Relaxed structures from a DFT study of these cases:
- rutile TiO2 with 3 Ge for Ti in 8 formula units; one quasi-random cell, stress-free
- anatase TiO2 with 3 Ge for Ti in 8 formula units; one quasi-random cell, stress-free
- α-PbO2-type TiO2 with 3 Ge for Ti in 8 formula units; one quasi-random cell, stress-free
- brookite TiO2 with 3 Ge for Ti in 8 formula units; one quasi-random cell, stress-free
- rutile GeO2; stress-free

They can include metastable forms, forms that only their symmetry keeps from distorting, and reference structures, such as a clean host or a free molecule. Many lattices were held, and may come from another functional. Learned potentials proposed many of the starting structures, and made any amorphous part.

A crystal, started in the rutile structure (Ge3Ti5O16), loosely relaxed in PBEsol with the lattice free:
{"group": "Immm", "cell": {"a": 6.406, "b": 6.411, "c": 11.708}, "sites": [["Ge", "2b", 0, 0.5, 0.5], ["Ge", "4i", 0, 0, 0.1223], ["O", "4g", 0, 0.1925, 0], ["O", "4h", 0, 0.1985, 0.5], ["O", "8l", 0, 0.1921, 0.2439], ["O", "8m", 0.1949, 0.5, 0.3777], ["O", "8m", 0.1961, 0.5, 0.125], ["Ti", "2d", 0, 0.5, 0], ["Ti", "4i", 0, 0, 0.3743], ["Ti", "4j", 0, 0.5, 0.2487]]}

A crystal, started in the rutile structure (Ge3Ti5O16), relaxed in PBEsol with the lattice free:
{"group": "C2/m", "cell": {"a": 13.35, "b": 6.395, "c": 6.424, "beta": 118.6}, "sites": [["Ge", "2c", 0, 0, 0.5], ["Ge", "4i", 0.1219, 0.5, 0.6231], ["O", "4i", 0.0005, 0.5, 0.308], ["O", "4i", 0.0025, 0, 0.2009], ["O", "4i", 0.2432, 0.5, 0.9358], ["O", "4i", 0.2434, 0.5, 0.5528], ["O", "8j", 0.1223, 0.1947, 0.6244], ["O", "8j", 0.1251, 0.3038, 0.1245], ["Ti", "2b", 0, 0.5, 0], ["Ti", "4i", 0.1255, 0, 0.1019], ["Ti", "4i", 0.2485, 0.5, 0.2641]]}

A crystal, started in the rutile structure (Ge3Ti5O16), relaxed in r2SCAN+rVV10 with the lattice free:
{"group": "C2/m", "cell": {"a": 13.349, "b": 6.379, "c": 6.401, "beta": 118.55}, "sites": [["Ge", "2c", 0, 0, 0.5], ["Ge", "4i", 0.1219, 0.5, 0.6228], ["O", "4i", 0.0003, 0.5, 0.3083], ["O", "4i", 0.0015, 0, 0.2013], ["O", "4i", 0.243, 0.5, 0.936], ["O", "4i", 0.2431, 0.5, 0.5522], ["O", "8j", 0.1218, 0.1957, 0.6232], ["O", "8j", 0.1252, 0.3036, 0.125], ["Ti", "2b", 0, 0.5, 0], ["Ti", "4i", 0.1258, 0, 0.107], ["Ti", "4i", 0.2492, 0.5, 0.2618]]}

A crystal, started in the rutile structure (Ge3Ti5O16), relaxed in LDA with the lattice free:
{"group": "C2/m", "cell": {"a": 13.251, "b": 6.339, "c": 6.359, "beta": 118.53}, "sites": [["Ge", "2c", 0, 0, 0.5], ["Ge", "4i", 0.1221, 0.5, 0.6231], ["O", "4i", 0.0006, 0.5, 0.3077], ["O", "4i", 0.0027, 0, 0.2018], ["O", "4i", 0.2431, 0.5, 0.9366], ["O", "4i", 0.2437, 0.5, 0.5529], ["O", "8j", 0.1222, 0.1955, 0.6245], ["O", "8j", 0.1252, 0.3035, 0.1245], ["Ti", "2b", 0, 0.5, 0], ["Ti", "4i", 0.1256, 0, 0.1053], ["Ti", "4i", 0.2487, 0.5, 0.2614]]}

A crystal, started in the columbite structure (3 Ge, 16 O and 5 Ti atoms), relaxed in PBEsol with the lattice free:
24
Lattice="0.0175 0.0028 4.8448 4.475 5.435 0.0193 -4.4687 5.4297 -0.0131" pbc="T T T"
O -1.226 2.091 0.373
O -1.027 4.808 0.386
O 3.444 4.797 0.402
O -1.233 7.534 0.392
Ti 0.007 0.886 1.228
Ge -2.182 3.594 1.209
Ti 2.17 3.687 1.204
Ti -0.009 6.426 1.21
O 1.205 2.088 2.028
O -3.4 4.781 1.997
O 1.002 4.8 2.093
O 1.268 7.548 2.087
O -1.181 3.34 2.802
O -1.01 6.044 2.823
O -1.194 8.785 2.798
O 3.438 6.075 2.859
Ge -0.023 4.585 3.647
Ti -2.272 7.255 3.624
Ti 0.007 9.923 3.622
Ge 2.271 7.295 3.662
O 1.169 3.379 4.437
O -3.43 6.064 4.443
O 1.053 6.062 4.462
O 1.254 8.756 4.513

A crystal, started in the columbite structure (3 Ge, 16 O and 5 Ti atoms), loosely relaxed in r2SCAN+rVV10 with the lattice free:
24
Lattice="0.0176 0.0024 4.8418 4.4649 5.4265 0.0191 -4.4607 5.423 -0.0136" pbc="T T T"
O -1.227 2.094 0.373
O -1.028 4.795 0.383
O 3.433 4.793 0.402
O -1.226 7.525 0.39
Ti 0.001 0.89 1.227
Ge -2.179 3.587 1.21
Ti 2.163 3.683 1.202
Ti -0.006 6.413 1.208
O 1.198 2.087 2.026
O -3.388 4.774 1.995
O 0.999 4.796 2.094
O 1.265 7.542 2.087
O -1.181 3.339 2.803
O -1.009 6.03 2.826
O -1.19 8.769 2.793
O 3.423 6.068 2.858
Ge -0.025 4.579 3.644
Ti -2.266 7.241 3.621
Ti 0.011 9.905 3.619
Ge 2.265 7.287 3.659
O 1.16 3.376 4.433
O -3.422 6.052 4.44
O 1.055 6.054 4.452
O 1.253 8.738 4.511

A crystal, started in the columbite structure (3 Ge, 16 O and 5 Ti atoms), loosely relaxed in LDA with the lattice free:
24
Lattice="0.0174 0.0028 4.8104 4.4367 5.3843 0.0194 -4.4335 5.3816 -0.013" pbc="T T T"
O -1.215 2.073 0.373
O -1.02 4.765 0.386
O 3.414 4.754 0.398
O -1.227 7.469 0.388
Ti 0.007 0.873 1.218
Ge -2.163 3.559 1.202
Ti 2.15 3.65 1.196
Ti -0.011 6.366 1.203
O 1.191 2.074 2.012
O -3.371 4.738 1.981
O 0.991 4.76 2.078
O 1.257 7.48 2.071
O -1.172 3.31 2.787
O -1.007 5.987 2.804
O 3.407 6.017 2.841
O -1.186 8.703 2.775
Ge -0.025 4.546 3.622
Ti -2.254 7.197 3.597
Ge 2.251 7.228 3.637
Ti 0.009 9.837 3.598
O 1.156 3.347 4.403
O -3.401 6.005 4.411
O 1.043 6.005 4.427
O 1.242 8.674 4.481

A crystal, started in the brookite structure (3 Ge, 16 O and 5 Ti atoms), relaxed in PBEsol with the lattice free:
24
Lattice="-0.0161 -0.0067 5.1154 -0.0119 5.3691 -0.0071 -9.0426 0.0201 0.0289" pbc="T T T"
O -6.999 2.129 0.211
O -6.598 4.82 0.184
Ti -3.36 2.15 0.724
Ge -1.212 4.79 0.665
O -9.02 0.82 0.967
O -4.608 3.485 0.96
O -4.387 0.802 1.728
O -0.18 3.535 1.665
Ti -7.944 2.132 1.821
Ti -5.738 4.829 1.831
O -2.145 4.744 2.36
O -2.416 2.069 2.462
O -6.607 3.309 2.748
O -7.009 0.624 2.752
Ge -1.206 3.292 3.248
Ge -3.313 0.565 3.272
O -9.002 1.946 3.529
O -4.571 4.559 3.53
O -4.426 1.817 4.241
O -0.163 4.552 4.218
Ti -7.941 0.642 4.392
Ti -5.638 3.292 4.372
O -2.439 0.577 4.932
O -2.111 3.302 4.923

A crystal, started in the brookite structure (3 Ge, 16 O and 5 Ti atoms), loosely relaxed in r2SCAN+rVV10 with the lattice free:
24
Lattice="-0.0138 -0.0076 5.1041 -0.0104 5.3617 -0.008 -9.0254 0.0175 0.0248" pbc="T T T"
O -6.979 2.117 0.208
O -6.592 4.804 0.182
Ti -3.345 2.145 0.723
Ge -1.21 4.784 0.664
O -9.011 0.817 0.964
O -4.591 3.483 0.952
O -4.374 0.805 1.72
O -0.182 3.536 1.655
Ti -7.931 2.137 1.819
Ti -5.721 4.829 1.828
O -2.139 4.739 2.354
O -2.405 2.065 2.459
O -6.987 0.631 2.745
O -6.601 3.31 2.739
Ge -1.204 3.286 3.239
Ge -3.306 0.56 3.264
O -8.991 1.94 3.519
O -4.554 4.55 3.517
O -4.414 1.807 4.22
O -0.163 4.539 4.201
Ti -7.928 0.627 4.383
Ti -5.627 3.274 4.362
O -2.425 0.569 4.915
O -2.101 3.3 4.909

A crystal, started in the brookite structure (3 Ge, 16 O and 5 Ti atoms), loosely relaxed in LDA with the lattice free:
24
Lattice="-0.0154 -0.0068 5.073 -0.0107 5.3241 -0.0072 -8.9689 0.018 0.0276" pbc="T T T"
O -6.938 2.113 0.205
O -6.546 4.78 0.176
Ti -3.327 2.131 0.721
Ge -1.202 4.753 0.663
O -8.946 0.813 0.96
O -4.571 3.457 0.951
O -0.179 3.508 1.646
O -4.351 0.796 1.709
Ti -7.877 2.117 1.81
Ti -5.689 4.789 1.818
O -2.128 4.704 2.343
O -2.393 2.05 2.443
O -6.95 0.617 2.725
O -6.554 3.277 2.721
Ge -3.288 0.557 3.247
Ge -1.195 3.263 3.223
O -8.928 1.929 3.5
O -4.533 4.52 3.499
O -4.389 1.798 4.2
O -0.161 4.514 4.178
Ti -5.596 3.253 4.34
Ti -7.872 0.627 4.358
O -2.415 0.572 4.893
O -2.094 3.276 4.882
